Relaxed structures from a DFT study of C2H4 adsorbed on bare Rh(111)

They can include metastable forms and reference structures, such as a clean host or a free molecule. Learned potentials proposed many of the starting structures, and made any amorphous part.

A slab (C2H4Rh64), relaxed in r2SCAN+rVV10 with the first 32 atoms held:
70
Lattice="10.7142 0 0 -5.3571 9.2788 0 0 0 27" pbc="T T F"
Rh 0 1.546 5
Rh 2.679 1.546 5
Rh 5.357 1.546 5
Rh 8.036 1.546 5
Rh -1.339 3.866 5
Rh 1.339 3.866 5
Rh 4.018 3.866 5
Rh 6.696 3.866 5
Rh -2.679 6.186 5
Rh 0 6.186 5
Rh 2.679 6.186 5
Rh 5.357 6.186 5
Rh -4.018 8.506 5
Rh -1.339 8.506 5
Rh 1.339 8.506 5
Rh 4.018 8.506 5
Rh 1.339 0.773 7.187
Rh 4.018 0.773 7.187
Rh 6.696 0.773 7.187
Rh 9.375 0.773 7.187
Rh 0 3.093 7.187
Rh 2.679 3.093 7.187
Rh 5.357 3.093 7.187
Rh 8.036 3.093 7.187
Rh -1.339 5.413 7.187
Rh 1.339 5.413 7.187
Rh 4.018 5.413 7.187
Rh 6.696 5.413 7.187
Rh -2.679 7.732 7.187
Rh 0 7.732 7.187
Rh 2.679 7.732 7.187
Rh 5.357 7.732 7.187
Rh 10.711 0.002 9.332
Rh -1.34 2.327 9.334
Rh 1.333 2.331 9.34
Rh 4.013 2.323 9.335
Rh 6.692 2.322 9.333
Rh -2.679 4.643 9.332
Rh 2.669 4.645 9.331
Rh 5.351 4.642 9.335
Rh -4.014 6.959 9.338
Rh 4.005 6.959 9.341
Rh -2.677 9.275 9.338
Rh -0.003 9.277 9.332
Rh 2.672 9.276 9.334
Rh -0.006 4.658 9.355
Rh -1.334 6.956 9.354
Rh 1.32 6.955 9.356
Rh -0.009 1.544 11.488
Rh 2.672 1.55 11.489
Rh 5.35 1.556 11.487
Rh 8.028 1.551 11.492
Rh 1.337 3.848 11.486
Rh -1.36 3.855 11.478
Rh 4.014 3.869 11.489
Rh 6.685 3.867 11.487
Rh -2.703 6.186 11.486
Rh 2.693 6.197 11.486
Rh 5.35 6.189 11.489
Rh -4.03 8.513 11.491
Rh -1.352 8.526 11.486
Rh 1.338 8.529 11.479
Rh 4.015 8.514 11.488
Rh -0.003 6.187 11.719
C 0.63 5.82 13.737
C -0.593 6.525 13.751
H 0.64 4.758 13.97
H -1.514 6 13.99
H 1.554 6.344 13.971
H -0.6 7.585 13.991

A slab (C2H4Rh64), relaxed in r2SCAN+rVV10 with the first 32 atoms held:
70
Lattice="10.7142 0 0 -5.3571 9.2788 0 0 0 27" pbc="T T F"
Rh 0 1.546 5
Rh 2.679 1.546 5
Rh 5.357 1.546 5
Rh 8.036 1.546 5
Rh -1.339 3.866 5
Rh 1.339 3.866 5
Rh 4.018 3.866 5
Rh 6.696 3.866 5
Rh -2.679 6.186 5
Rh 0 6.186 5
Rh 2.679 6.186 5
Rh 5.357 6.186 5
Rh -4.018 8.506 5
Rh -1.339 8.506 5
Rh 1.339 8.506 5
Rh 4.018 8.506 5
Rh 1.339 0.773 7.187
Rh 4.018 0.773 7.187
Rh 6.696 0.773 7.187
Rh 9.375 0.773 7.187
Rh 0 3.093 7.187
Rh 2.679 3.093 7.187
Rh 5.357 3.093 7.187
Rh 8.036 3.093 7.187
Rh -1.339 5.413 7.187
Rh 1.339 5.413 7.187
Rh 4.018 5.413 7.187
Rh 6.696 5.413 7.187
Rh -2.679 7.732 7.187
Rh 0 7.732 7.187
Rh 2.679 7.732 7.187
Rh 5.357 7.732 7.187
Rh -0.004 0.011 9.334
Rh 2.676 0.004 9.339
Rh 5.354 0.001 9.334
Rh 8.033 0.007 9.336
Rh -1.34 2.334 9.343
Rh 1.333 2.333 9.349
Rh 4.012 2.325 9.334
Rh 6.697 2.324 9.333
Rh -2.671 4.638 9.343
Rh -0.005 4.643 9.344
Rh 2.668 4.641 9.339
Rh 5.358 4.642 9.339
Rh -4.013 6.957 9.334
Rh -1.336 6.953 9.346
Rh 1.331 6.957 9.342
Rh 4.012 6.961 9.331
Rh -0.005 1.527 11.481
Rh 5.345 1.549 11.488
Rh 8.018 1.543 11.486
Rh 2.673 1.554 11.49
Rh 4.019 3.871 11.488
Rh 6.674 3.867 11.487
Rh -2.708 6.205 11.484
Rh 2.707 6.209 11.473
Rh 5.35 6.197 11.487
Rh -4.023 8.512 11.488
Rh -1.341 8.509 11.489
Rh 1.336 8.518 11.489
Rh 4.015 8.511 11.487
Rh -1.381 3.852 11.581
Rh 1.334 3.875 11.565
Rh -0.005 6.188 11.563
C 0.289 4.836 13.349
C -0.953 4.133 13.61
H 1.234 4.323 13.637
H 0.365 5.894 13.675
H -0.865 3.137 14.042
H -1.762 4.724 14.037

A slab (C2H4Rh64), relaxed in rev-vdW-DF2 with the first 32 atoms held:
70
Lattice="10.7806 0 0 -5.3903 9.3363 0 0 0 27.1674" pbc="T T F"
Rh 0 1.556 5.031
Rh 2.696 1.556 5.031
Rh 5.39 1.556 5.031
Rh 8.086 1.556 5.031
Rh -1.347 3.89 5.031
Rh 1.347 3.89 5.031
Rh 4.043 3.89 5.031
Rh 6.737 3.89 5.031
Rh -2.696 6.224 5.031
Rh 0 6.224 5.031
Rh 2.696 6.224 5.031
Rh 5.39 6.224 5.031
Rh -4.043 8.559 5.031
Rh -1.347 8.559 5.031
Rh 1.347 8.559 5.031
Rh 4.043 8.559 5.031
Rh 1.347 0.778 7.232
Rh 4.043 0.778 7.232
Rh 6.737 0.778 7.232
Rh 9.433 0.778 7.232
Rh 0 3.112 7.232
Rh 2.696 3.112 7.232
Rh 5.39 3.112 7.232
Rh 8.086 3.112 7.232
Rh -1.347 5.447 7.232
Rh 1.347 5.447 7.232
Rh 4.043 5.447 7.232
Rh 6.738 5.447 7.232
Rh -2.696 7.78 7.232
Rh 0 7.78 7.232
Rh 2.696 7.78 7.232
Rh 5.39 7.78 7.232
Rh 5.386 0 9.392
Rh 10.776 0.003 9.392
Rh -1.35 2.342 9.394
Rh 1.34 2.345 9.399
Rh 4.036 2.339 9.394
Rh 6.732 2.337 9.393
Rh -2.697 4.672 9.391
Rh -0.007 4.689 9.417
Rh 2.684 4.674 9.391
Rh 5.383 4.671 9.395
Rh -4.041 7.003 9.398
Rh -1.345 7.001 9.412
Rh 1.326 6.998 9.417
Rh 4.029 7.003 9.399
Rh -2.695 9.334 9.397
Rh 2.687 9.335 9.394
Rh -0.009 1.555 11.56
Rh 2.688 1.56 11.56
Rh 5.383 1.565 11.559
Rh 8.078 1.561 11.563
Rh -1.368 3.88 11.55
Rh 1.347 3.873 11.556
Rh 4.038 3.893 11.561
Rh 6.726 3.892 11.559
Rh -2.72 6.224 11.556
Rh 2.709 6.233 11.556
Rh 5.383 6.228 11.56
Rh -4.055 8.565 11.563
Rh -1.36 8.58 11.556
Rh 1.346 8.581 11.55
Rh 4.039 8.566 11.56
Rh -0.004 6.227 11.792
C 0.595 5.877 13.841
C -0.626 6.592 13.831
H 0.597 4.81 14.081
H -1.56 6.072 14.065
H 1.527 6.4 14.08
H -0.63 7.662 14.06

A slab (C2H4Rh64), relaxed in vdW-DF2 with the first 32 atoms held:
70
Lattice="11.1738 0 0 -5.5869 9.6768 0 0 0 28.1583" pbc="T T F"
Rh 0 1.612 5.215
Rh 2.794 1.612 5.215
Rh 5.587 1.612 5.215
Rh 8.381 1.612 5.215
Rh -1.396 4.032 5.215
Rh 1.396 4.032 5.215
Rh 4.19 4.032 5.215
Rh 6.983 4.032 5.215
Rh -2.794 6.451 5.215
Rh 0 6.451 5.215
Rh 2.794 6.451 5.215
Rh 5.587 6.451 5.215
Rh -4.19 8.871 5.215
Rh -1.396 8.871 5.215
Rh 1.396 8.871 5.215
Rh 4.19 8.871 5.215
Rh 1.396 0.806 7.495
Rh 4.19 0.806 7.495
Rh 6.983 0.806 7.495
Rh 9.777 0.806 7.495
Rh 0 3.226 7.495
Rh 2.794 3.226 7.495
Rh 5.587 3.226 7.495
Rh 8.381 3.226 7.495
Rh -1.396 5.645 7.495
Rh 1.396 5.645 7.495
Rh 4.19 5.645 7.495
Rh 6.983 5.645 7.495
Rh -2.794 8.064 7.495
Rh 0 8.064 7.495
Rh 2.794 8.064 7.495
Rh 5.587 8.064 7.495
Rh 11.169 0.003 9.731
Rh -1.398 2.429 9.734
Rh 1.387 2.43 9.735
Rh 4.184 2.422 9.732
Rh 6.979 2.422 9.732
Rh -2.792 4.843 9.729
Rh 2.782 4.845 9.727
Rh 5.581 4.842 9.733
Rh -4.186 7.259 9.735
Rh 4.176 7.26 9.736
Rh -2.793 9.672 9.734
Rh -0.004 9.674 9.729
Rh 2.785 9.673 9.734
Rh -0.006 4.865 9.767
Rh 1.37 7.25 9.767
Rh -1.387 7.252 9.763
Rh -0.008 1.612 11.98
Rh 2.786 1.616 11.981
Rh 5.581 1.623 11.979
Rh 8.373 1.617 11.986
Rh -1.416 4.025 11.971
Rh 1.402 4.013 11.97
Rh 4.187 4.034 11.98
Rh 6.972 4.033 11.979
Rh -2.823 6.45 11.97
Rh 2.813 6.456 11.97
Rh 5.581 6.456 11.981
Rh -4.202 8.878 11.982
Rh -1.41 8.897 11.971
Rh 1.393 8.891 11.971
Rh 4.187 8.878 11.98
Rh -0.001 6.452 12.316
C 0.605 6.115 14.468
C -0.617 6.798 14.465
H 0.637 5.049 14.657
H -1.542 6.266 14.652
H 1.529 6.648 14.656
H -0.649 7.864 14.651

A slab (C2H4Rh64), relaxed in RPBE with the first 32 atoms held:
70
Lattice="10.8985 0 0 -5.4492 9.4384 0 0 0 27.4644" pbc="T T F"
Rh 0 1.573 5.086
Rh 2.725 1.573 5.086
Rh 5.449 1.573 5.086
Rh 8.174 1.573 5.086
Rh -1.362 3.933 5.086
Rh 1.362 3.933 5.086
Rh 4.087 3.933 5.086
Rh 6.811 3.933 5.086
Rh -2.725 6.292 5.086
Rh 0 6.292 5.086
Rh 2.725 6.292 5.086
Rh 5.449 6.292 5.086
Rh -4.087 8.652 5.086
Rh -1.362 8.652 5.086
Rh 1.362 8.652 5.086
Rh 4.087 8.652 5.086
Rh 1.362 0.786 7.311
Rh 4.087 0.786 7.311
Rh 6.811 0.786 7.311
Rh 9.536 0.786 7.311
Rh 0 3.146 7.311
Rh 2.725 3.146 7.311
Rh 5.449 3.146 7.311
Rh 8.174 3.146 7.311
Rh -1.362 5.506 7.311
Rh 1.362 5.506 7.311
Rh 4.087 5.506 7.311
Rh 6.811 5.506 7.311
Rh -2.725 7.865 7.311
Rh 0 7.865 7.311
Rh 2.725 7.865 7.311
Rh 5.449 7.865 7.311
Rh 10.894 0.003 9.492
Rh -1.364 2.369 9.494
Rh 1.354 2.372 9.498
Rh 4.08 2.364 9.493
Rh 6.806 2.363 9.492
Rh -2.725 4.724 9.492
Rh -0.006 4.743 9.522
Rh 2.713 4.726 9.489
Rh 5.442 4.723 9.493
Rh -4.083 7.08 9.497
Rh -1.356 7.075 9.518
Rh 1.339 7.073 9.522
Rh 4.072 7.08 9.499
Rh -2.724 9.435 9.497
Rh -0.004 9.437 9.491
Rh 2.716 9.436 9.494
Rh -0.008 1.572 11.681
Rh 2.717 1.577 11.681
Rh 5.442 1.584 11.68
Rh 8.166 1.578 11.686
Rh -1.383 3.925 11.673
Rh 1.364 3.918 11.677
Rh 4.082 3.936 11.682
Rh 6.799 3.934 11.681
Rh -2.749 6.292 11.678
Rh 2.739 6.299 11.677
Rh 5.442 6.297 11.681
Rh -4.1 8.66 11.684
Rh -1.375 8.674 11.677
Rh 1.359 8.675 11.672
Rh 4.084 8.66 11.681
Rh -0.003 6.295 11.994
C 0.618 5.944 14.056
C -0.607 6.66 14.058
H 0.622 4.878 14.293
H -1.538 6.141 14.295
H 1.549 6.465 14.285
H -0.611 7.728 14.286
